Relaxed structures: amorphous Si59Zr24Ge17 oxide

A learned potential made each cell by melting and quenching, and DFT then relaxed it at 0 K.

A cell of the glass, with its volume free (Ge6O68Si20Zr8), relaxed in r2SCAN+rVV10:
102
Lattice="11.5537 0 0 0 11.5537 0 0 0 11.5537" pbc="T T T"
Si 1.151 6.841 0.048
O 2.53 6.002 0.081
Si 6.961 9.362 0.417
O 1.235 3.262 0.554
O 6.909 5.565 0.575
O 5.46 9.833 0.82
Zr 10.9 3.121 0.891
Zr 2.97 4.284 0.938
O 4.173 0.593 1.228
O 0.155 10.162 1.331
O 9.917 1.284 1.392
O 0.639 7.126 1.573
O 7.865 9.013 1.748
Si 5.079 10.987 1.919
O 10.513 4.739 2.031
O 4.496 5.037 1.983
Ge 6.141 5.512 2.127
O 6.495 0.072 2.388
Zr 8.381 0.592 2.558
Ge 0.138 5.877 2.638
Zr 11.422 0.057 2.655
O 0.241 2.155 2.756
O 1.584 4.799 2.81
O 6.386 7.099 2.821
O 7.026 4.29 3.058
Si 7.539 8.193 3.14
O 4.336 10.318 3.178
O 9.73 10.983 3.351
O 2.888 2.668 3.538
Ge 1.248 3.249 3.664
O 8.86 7.47 3.746
O 8.349 1.775 4.086
O 5.415 2.435 4.057
O 11.377 6.749 4.102
O 6.924 9.222 4.229
O 1.106 11.462 4.221
Si 6.224 3.839 4.4
Si 3.944 2.162 4.66
O 5.252 5.105 4.683
Si 9.945 6.991 4.846
Zr 5.11 9.624 4.867
O 3.56 0.616 5.039
O 4.397 7.832 5.071
O 0.526 3.613 5.161
Si 2.078 0.04 5.479
O 9.641 5.613 5.614
O 7.102 3.539 5.729
Ge 4.461 6.24 5.719
Ge 8.108 2.096 5.772
O 10.167 8.217 5.928
O 3.882 3.05 6.007
O 2.818 5.679 5.997
O 2.315 10.109 6.143
Zr 10.783 4.234 6.537
O 1.504 1.027 6.623
O 9.595 2.438 6.577
O 5.48 10.558 6.58
O 7.397 0.807 6.696
O 5.307 6.364 7.256
Si 6.091 0.197 7.461
Ge 2.086 6.102 7.537
O 2.014 7.859 7.518
Si 10.318 8.49 7.492
Si 1.861 9.426 7.55
Si 4.216 2.774 7.574
O 0.518 5.41 7.645
O 5.005 1.385 7.654
O 0.165 9.617 7.765
Si 1.415 1.874 8.014
O 0.132 2.82 8.056
O 9.503 4.306 8.198
O 9.402 9.646 8.191
O 2.757 2.745 8.254
O 5.079 3.943 8.267
O 10.501 0.504 8.426
O 10.418 7.247 8.432
Si 4.846 5.527 8.578
O 2.634 10.173 8.745
O 3.238 5.752 8.814
Si 10.609 10.561 8.817
Zr 9.752 2.343 8.875
O 6.503 11.233 8.94
O 1.397 0.83 9.253
Zr 10.136 5.615 9.575
O 8.334 1.338 9.839
O 5.708 6 9.836
Si 2.518 11.384 9.839
O 3.879 0.599 10.143
O 8.381 6.167 10.157
Si 7.171 0.327 10.27
O 11.061 10.203 10.31
O 10.222 3.45 10.553
Si 6.939 6.459 10.787
O 0.046 5.958 10.851
O 6.818 8.056 11.049
O 1.206 8.35 11.01
O 6.137 1.226 11.147
O 7.69 10.635 11.224
O 1.946 10.806 11.216
Si 4.544 1.395 11.406
Si 0.672 9.827 11.408
O 4.066 2.921 11.511

A cell of the glass, with its volume free (Ge6O68Si20Zr8), relaxed in r2SCAN+rVV10:
102
Lattice="11.578 0 0 0 11.578 0 0 0 11.578" pbc="T T T"
O 11.395 3.37 0.044
Zr 8.624 0.264 0.291
O 3.988 4.442 0.422
O 5.671 8.116 0.365
O 1.934 10.827 0.471
O 9.318 2.028 0.857
Si 10.54 2.917 1.309
O 10.437 11.296 1.53
O 7.655 10.701 1.649
O 0.255 8.607 1.693
Zr 9.996 9.128 1.735
Si 3.44 4.736 1.918
O 1.954 4.079 2.027
O 9.404 7.203 2.015
Zr 3.006 11 2.094
O 5.01 11.179 2.143
O 9.953 4.125 2.247
O 3.285 6.348 2.162
Zr 5.07 7.794 2.203
O 0.004 2.035 2.328
O 2.802 1.383 2.354
O 3.302 8.928 2.356
Zr 1.618 7.587 2.678
Si 6.416 10.645 2.728
Ge 1.702 2.574 2.844
Ge 10.162 5.854 2.804
O 5.947 6.161 2.943
O 4.415 4.062 3.005
O 0.271 6.125 3.025
Ge 10.915 0.271 3.149
O 6.21 9.092 3.162
O 1.1 10.856 3.229
O 7.042 3.708 3.461
O 9.217 1.127 3.57
Si 5.781 4.706 3.635
O 10.133 10.108 3.659
O 6.896 11.514 4.049
O 9.233 5.475 4.25
Zr 8.795 3.352 4.378
O 1.615 8.373 4.471
O 1.617 2.814 4.553
Si 8.25 0.45 4.734
O 11.475 0.807 4.793
Ge 1.284 10.047 4.827
O 10.649 3.305 5.1
O 5.533 4.906 5.246
Si 0.292 2.305 5.359
O 9.414 8.026 5.391
Ge 9.986 9.625 5.37
O 2.646 10.952 5.43
O 8.259 1.732 5.752
O 8.819 10.886 5.812
O 0.001 9.879 6.026
O 7.931 4.364 6.09
Zr 9.012 6.243 6.199
Si 6.325 4.177 6.457
O 5.863 2.648 6.585
O 0.684 2.224 6.918
O 4.106 0.851 7.043
Si 3.053 11.229 6.985
O 10.577 5.736 7.207
O 6.714 0.244 7.473
Si 5.541 1.368 7.54
O 3.787 9.86 7.47
O 10.614 0.341 7.699
O 8.079 7.087 7.743
O 1.733 0.039 7.844
Zr 8.624 0.793 7.763
O 6.13 4.968 7.834
Si 0.456 1.035 8.007
O 9.719 8.935 8.666
O 8.077 2.313 8.842
Si 11.044 5.824 8.752
O 0.712 6.848 8.845
O 3.166 7.724 8.937
Si 3.892 9.18 8.923
O 5.474 1.874 9.086
Si 8.796 7.619 9.08
O 11.481 4.367 9.264
O 4.123 4.521 9.374
Si 5.686 4.938 9.376
O 5.406 8.973 9.439
O 0.327 1.753 9.473
O 9.819 6.463 9.635
Si 1.923 7.208 9.832
Ge 10.199 10.14 9.834
O 9.077 11.509 9.762
Si 6.814 2.339 9.912
O 3.053 10.182 9.882
O 0.322 10.484 9.926
O 5.779 6.395 10.011
Si 0.519 3.19 10.176
O 7.743 8.065 10.22
O 6.567 3.909 10.274
O 2.101 3.326 10.441
Si 6.144 7.899 10.418
Si 3.133 4.534 10.628
O 2.297 5.923 10.725
Si 1.673 9.995 10.713
O 1.518 8.372 10.891
O 7.1 1.323 11.122
O 9.586 9.678 11.424

A cell of the glass, with its volume free (Ge5O66Si20Zr8), relaxed in r2SCAN+rVV10:
99
Lattice="11.2999 0 0 0 11.2999 0 0 0 11.2999" pbc="T T T"
O 5.407 8.587 0.049
O 0.216 1.844 0.506
O 8.655 1.431 0.585
O 4.165 10.871 0.637
Si 3.171 0.83 0.691
O 1.087 9.287 0.725
Si 6.812 8.271 0.811
O 3.779 2.287 0.965
Si 7.298 2.256 1.021
O 7.132 6.702 1.053
Zr 4.211 4.151 1.169
O 0.43 4.736 1.185
Zr 10.039 2.823 1.287
O 8.073 3.631 1.568
O 2.235 0.562 1.995
O 1.226 7.18 2.145
O 6.514 1.554 2.237
O 2.854 5.101 2.197
Si 0.836 8.744 2.211
Si 1.338 5.574 2.311
O 6.739 9.024 2.256
O 5.779 4.209 2.379
Zr 7.437 5.459 2.621
O 10.557 8.954 2.624
O 10.436 3.048 3.196
O 1.69 9.624 3.298
O 9.365 5.447 3.378
Si 1.945 11.224 3.409
O 0.692 5.167 3.709
Si 6.812 8.391 3.745
O 6.467 6.837 3.763
Zr 6.306 2.518 3.912
O 0.6 0.687 3.997
Si 10.543 4.48 3.953
O 4.267 2.55 4.122
Si 9.895 8.907 4.089
O 8.381 8.489 4.206
O 7.173 4.344 4.466
O 3.012 0.186 4.613
O 8.058 1.489 4.616
O 5.92 9.303 4.737
O 9.802 10.514 4.693
O 5.545 0.657 5.014
O 10.922 8.03 4.978
Si 4.021 1.334 5.124
Ge 11.286 0.135 5.504
Si 8.633 0.315 5.487
O 10.683 4.201 5.557
Si 5.939 10.525 5.78
Ge 7.019 4.664 6.163
O 7.51 10.732 6.229
O 5.812 3.383 6.329
O 9.904 0.747 6.499
Si 10.801 7.639 6.573
O 3.808 1.774 6.696
O 9.734 6.41 6.697
O 1.044 10.923 6.738
O 8.479 4.035 6.832
Si 9.914 4.798 6.817
O 4.811 10.409 6.887
O 6.841 6.19 6.978
O 2.998 8.375 7.057
O 0.854 6.997 7.216
O 10.302 9.029 7.195
Si 5.04 2.55 7.522
O 3.24 5.744 7.78
Zr 3.037 10.145 7.819
Si 2.362 7.114 7.852
O 6.03 1.457 8.142
O 10.429 4.396 8.307
Zr 10.717 10.628 8.409
O 4.569 3.579 8.648
Si 7.147 6.466 8.594
O 7.807 7.943 8.845
O 0.014 1.143 9.05
O 1.191 9.852 8.994
O 8.553 2.59 9.132
Ge 4.283 5.249 9.119
O 8.602 10.644 9.11
O 8.107 5.311 9.242
O 5.674 6.324 9.24
Si 9.137 4.048 9.29
O 2.349 7.449 9.432
O 3.932 9.877 9.51
Zr 7.28 1.095 9.64
O 10.202 8.988 9.828
Si 8.558 9.1 9.753
O 1.361 3.628 9.982
Ge 0.988 1.885 10.256
Zr 0.809 8.339 10.315
O 6.231 10.869 10.347
O 0.035 6.465 10.35
O 2.434 0.927 10.522
Ge 0.304 4.833 10.699
O 9.952 4.073 10.761
O 3.838 5.109 10.776
Si 4.935 10.037 10.768
O 6.418 2.413 10.99
O 8.031 8.939 11.26

A cell of the glass, with its volume free (Ge6O66Si19Zr8), relaxed in r2SCAN+rVV10:
99
Lattice="11.3691 0 0 0 11.3691 0 0 0 11.3691" pbc="T T T"
O 7.244 8.443 0.729
Ge 8.593 2.879 1.046
Si 10.368 5.692 1.079
Si 7.676 6.946 1.15
O 3.355 2.686 1.193
O 7.177 0.726 1.323
O 9.564 4.288 1.285
O 9.275 6.888 1.283
Zr 2.753 8.951 1.34
O 7.015 3.345 1.634
O 1.187 10.121 1.572
O 4.448 9.747 1.93
O 9.628 1.75 1.956
O 3.967 5.122 2.168
O 0.046 5.769 2.283
O 6.948 6.386 2.512
O 2.596 7.379 2.544
Zr 5.847 4.497 2.674
O 9.206 10.459 2.652
Ge 7.769 0.063 2.796
O 0.61 3.004 2.792
Si 10.827 1.887 3.037
Zr 2.823 3.117 3.042
Si 0.768 10.394 3.101
O 0.066 0.459 3.35
Si 3.168 6.068 3.251
O 6.709 10.17 3.335
Si 5.119 10.036 3.381
O 11.203 9.198 3.654
O 2.1 4.958 3.831
O 4.717 3.248 3.936
O 8.779 8.106 3.919
Si 9.617 9.443 3.857
O 2.159 10.374 3.916
O 4.519 0.044 3.989
Zr 11.272 4.683 4.041
O 7.79 1.24 4.143
O 2.511 1.629 4.33
O 10.181 2.601 4.414
O 6.763 4.654 4.414
O 4.268 6.339 4.429
Zr 7.884 6.444 4.429
O 4.796 8.847 4.411
O 9.538 5.416 4.54
Si 3.052 0.148 4.671
Si 4.942 7.546 5.333
O 9.457 10.241 5.262
Ge 8.76 2.054 5.354
O 6.465 7.148 5.664
Zr 5.777 3.349 5.764
O 0.349 4.459 5.976
O 3.024 10.999 6.195
O 5.657 1.45 6.29
O 7.818 3.167 6.251
O 9.342 1.003 6.74
O 4.098 7.784 6.678
Si 9.004 10.713 6.704
O 2.061 6.151 6.843
O 7.397 10.561 6.881
O 4.713 4.153 7.211
Si 0.934 5.092 7.326
Ge 6.335 0.434 7.519
Si 3.012 7.148 7.678
Ge 3.298 0.148 7.823
O 2.809 1.813 7.813
O 9.834 9.999 7.869
O 11.193 5.867 8.24
O 1.631 4.013 8.32
O 2.073 8.301 8.274
O 4.936 11.117 8.311
O 0.153 1.804 8.538
O 7.31 1.29 8.735
Si 1.616 2.446 8.741
Ge 4.672 4.853 8.816
O 3.758 6.335 8.874
Zr 9.549 1.905 8.956
O 6.384 5.213 8.954
O 2.281 10.79 9.021
O 9.895 3.815 9.296
O 8.823 6.184 9.287
Si 10.225 5.386 9.446
Si 1.774 9.323 9.478
Si 10.092 10.04 9.497
O 6.812 7.814 9.589
Si 7.285 6.265 9.749
O 0.19 9.441 9.783
O 9.819 0.196 9.954
O 9.014 9.095 10.242
O 2.168 2.308 10.277
O 4.208 3.996 10.267
O 6.676 10.37 10.374
Si 7.428 8.979 10.554
O 4.784 1.515 10.722
Zr 6.652 0.912 10.761
O 8.326 2.279 10.801
O 2.582 8.793 10.778
O 10.897 5.73 10.905
Si 3.615 2.624 10.951
O 7.169 5.913 11.357

A cell of the glass, with its volume free (Ge6O68Si20Zr8), relaxed in r2SCAN+rVV10:
102
Lattice="11.6028 0 0 0 11.6028 0 0 0 11.6028" pbc="T T T"
O 7.859 2.504 0.101
Si 11.185 9.636 0.16
O 8.265 11.594 0.341
O 2.986 0.208 0.422
O 10.385 1.685 0.425
O 1.788 5.768 0.415
Zr 8.252 9.656 0.443
O 0.601 10.778 0.605
O 5.431 7.763 0.688
Si 8.818 1.4 0.784
Ge 0.274 4.941 0.785
O 2.69 9.157 0.776
O 5.982 4.008 0.933
O 10.734 6.236 0.912
Zr 3.494 7.367 0.939
O 8.227 7.487 0.908
Si 2.141 10.651 1.113
O 8.433 4.989 1.449
O 10.245 9.189 1.386
Si 9.252 6.384 1.507
O 0.585 3.865 2.103
Si 6.998 4.525 2.073
O 7.24 9.575 2.16
O 8.872 1.455 2.399
O 2.071 10.936 2.7
O 6.328 5.766 2.919
O 3.207 7.153 2.892
Zr 7.286 7.809 2.874
O 9.301 6.988 3.036
O 7.333 3.373 3.159
O 0.672 8.056 3.265
O 9.917 3.735 3.437
Si 8.722 2.621 3.482
Si 11.517 3.536 3.552
Si 2.125 7.824 3.942
Zr 10.477 8.665 3.937
O 4.398 11.134 3.916
O 0.192 2.016 4.017
Si 2.835 10.746 4.096
O 10.9 10.571 4.407
O 3.523 4.621 4.483
O 6.001 7.754 4.545
O 2.716 9.204 4.549
O 0.528 4.576 4.622
O 8.326 8.629 4.604
Zr 5.226 5.577 4.823
O 8.831 1.876 4.901
O 5.958 1.325 5.026
O 2.08 0.102 5.203
O 2.018 6.846 5.221
Si 5.391 11.415 5.179
Zr 0.011 0.546 5.277
Ge 2.054 5.119 5.268
O 6.565 10.33 5.301
O 6.182 4.007 5.529
Si 6.943 8.777 5.468
O 10.856 8.031 5.747
Si 6.022 2.513 6.165
Si 8.917 2.091 6.509
O 4.731 6.451 6.528
O 4.458 11.269 6.495
O 10.102 0.963 6.848
O 9.514 3.562 6.79
O 4.585 2.453 6.927
O 2.047 4.612 6.934
O 7.374 2.094 7.047
O 6.903 8.267 6.995
Zr 3.185 1.043 7.051
O 1.005 1.277 7.125
O 9.762 6.138 7.225
Si 10.8 7.38 7.202
O 0.65 6.814 7.677
Ge 5.846 7.038 7.721
Si 9.878 4.665 7.901
O 6.84 5.618 7.993
Si 1.157 5.331 8.091
O 11.43 4.425 8.327
O 10.332 8.476 8.324
Ge 11.457 0.96 8.428
O 11.528 10.792 8.549
O 3.302 0.722 8.923
O 10.184 1.945 9.211
O 8.914 4.6 9.2
O 5.184 7.638 9.222
Si 7.362 5.043 9.411
O 2.073 5.431 9.389
Si 10.96 9.514 9.361
O 6.488 3.778 9.892
O 0.93 1.507 9.967
O 7.229 6.194 10.535
O 0.316 8.783 10.52
O 7.139 9.072 10.541
Ge 11.14 2.381 10.646
O 9.997 10.094 10.604
Zr 3.308 1.57 10.681
Ge 6.21 7.612 10.685
Si 2.749 5.069 10.795
O 2.815 3.492 11.011
O 11.431 4.062 10.966
O 5.228 1.869 11.108
O 4.023 5.975 11.106
Si 6.357 2.984 11.298

A cell of the glass, with its volume free (Ge5O66Si20Zr8), relaxed in r2SCAN+rVV10:
99
Lattice="11.1269 0 0 0 11.1269 0 0 0 11.1269" pbc="T T T"
O 5.939 0.352 0.074
O 6.367 8.481 0.149
O 1.396 4.001 0.264
Zr 4.81 9.835 0.344
O 6.881 5.727 0.448
O 1.7 6.525 0.438
Ge 6.911 1.711 0.544
Si 3.009 3.742 0.542
O 5.964 3.219 0.616
O 3.586 8.001 0.746
Ge 7.866 8.806 1.021
O 10.511 2.518 1.198
Si 10.228 7.003 1.279
Si 6.333 4.602 1.441
O 10.578 5.396 1.475
O 8.712 7.437 1.696
O 2.798 3.347 2.106
O 0.133 7.946 2.145
O 4.207 10.354 2.105
O 7.566 1.527 2.172
Zr 0.596 3.791 2.198
Zr 2.187 7.498 2.217
O 5.049 5.182 2.251
O 7.163 9.678 2.353
O 7.398 4.133 2.599
Si 7.096 2.662 3.242
O 2.051 9.475 3.218
O 1.345 5.536 3.36
O 5.515 2.441 3.493
O 3.596 7.032 3.482
O 9.512 9.546 3.505
Si 3.356 10.5 3.456
O 2.798 0.843 3.68
Si 4.578 5.762 3.696
Si 7.938 9.693 3.778
Zr 3.682 2.646 4.107
O 0.946 2.912 4.121
Zr 0.187 9.285 4.142
O 5.919 6.331 4.399
O 3.822 4.61 4.513
O 7.74 11.124 4.458
O 7.975 2.552 4.607
O 7.416 8.515 4.734
O 4.247 9.993 4.717
O 10.172 1.175 4.802
O 0.641 7.532 4.766
Si 0.947 5.96 4.869
Si 8.583 1.163 5.159
Si 0.333 2.035 5.312
O 10.683 5.205 5.335
Si 6.504 7.389 5.441
O 4.212 2.144 5.995
O 0.047 9.81 6.056
O 1.275 1.122 6.218
O 1.89 5.856 6.247
Si 4.827 9.692 6.183
O 5.31 8.145 6.251
O 6.107 3.93 6.371
O 7.453 6.554 6.445
O 6.095 10.609 6.555
O 8.377 0.934 6.749
O 10.955 2.993 6.662
Si 10.33 4.523 6.759
Si 5.202 2.782 7.079
O 8.814 4.258 7.077
Ge 7.238 4.981 7.166
O 3.649 9.922 7.277
Si 7.027 0.398 7.512
Si 0.25 9.373 7.582
Si 1.337 6.363 7.686
O 0.931 7.919 7.69
O 6.134 1.692 7.869
O 11.071 5.44 7.94
Zr 0.768 1.568 8.173
O 4.338 3.413 8.317
O 1.305 10.44 8.341
O 10.03 9.563 8.41
O 2.935 1.093 8.563
Si 2.959 10.568 8.557
O 1.729 3.202 8.747
O 6.77 5.111 8.798
O 7.475 10.677 8.799
Si 3.212 2.642 9.127
O 2.034 6.078 9.124
O 7.851 7.856 9.075
Ge 8.56 9.406 9.323
O 4.534 7.163 9.535
O 10.706 1.485 9.736
Zr 6.443 6.693 9.917
O 3.514 10.07 9.945
O 10.021 3.951 10.152
Zr 0.211 5.394 10.339
Ge 3.242 6.652 10.606
O 8.336 1.95 10.695
O 3.424 2.487 10.714
Si 9.879 2.455 10.797
O 10.346 7.072 10.771
O 8.874 9.72 11.037
O 3.825 5.015 11.074
